Relaxed structures from a DFT study of a free-standing (100) film of 6 cation layers cut from polar orthorhombic (Pca21) HfO2; polar axis c, at -3% biaxial strain, bare

They can include metastable forms, forms that only their symmetry keeps from distorting, and reference structures, such as a clean host or a free molecule. Many lattices were held, and may come from another functional. Learned potentials proposed many of the starting structures, and made any amorphous part.

A bulk crystal (HfO2), relaxed in r2SCAN+rVV10 with the lattice of the film's plane held:
{"group": "Pca2_1", "cell": {"a": 5.335, "b": 4.864, "c": 4.887}, "sites": [["Hf", "4a", 0.0355, 0.271, 0.2375], ["O", "4a", 0.1218, 0.0863, 0.6261], ["O", "4a", 0.2401, 0.5506, 0.9853]]}

A film (12 Hf and 24 O atoms), relaxed in r2SCAN+rVV10:
36
Lattice="4.8643 0 0 0 4.887 0 0 0 29.6" pbc="T T F"
O 2.428 2.396 6.979
O 0.064 0.196 7.189
Hf 1.268 3.663 7.935
Hf 3.597 1.287 8.172
O 4.617 2.864 8.846
O 2.302 4.871 9.145
O 2.281 2.434 9.623
O 4.572 0.507 10.026
Hf 3.589 3.664 10.592
Hf 1.316 1.232 10.948
O 0.377 3.012 11.49
O 2.656 4.876 11.975
O 2.669 2.436 12.24
O 0.391 0.601 12.768
Hf 1.326 3.658 13.277
Hf 3.569 1.22 13.642
O 4.496 3.057 14.147
O 2.223 4.876 14.697
O 2.223 2.433 14.903
O 4.496 0.613 15.453
Hf 3.569 3.663 15.958
Hf 1.327 1.214 16.323
O 0.392 3.044 16.832
O 2.67 4.879 17.36
O 2.656 2.433 17.625
O 0.377 0.569 18.11
Hf 1.316 3.675 18.652
Hf 3.59 1.22 19.008
O 4.572 2.95 19.574
O 2.281 4.877 19.978
O 2.302 2.428 20.455
O 4.618 0.42 20.754
Hf 3.597 3.731 21.428
Hf 1.268 1.22 21.665
O 0.064 2.64 22.411
O 2.429 4.84 22.621
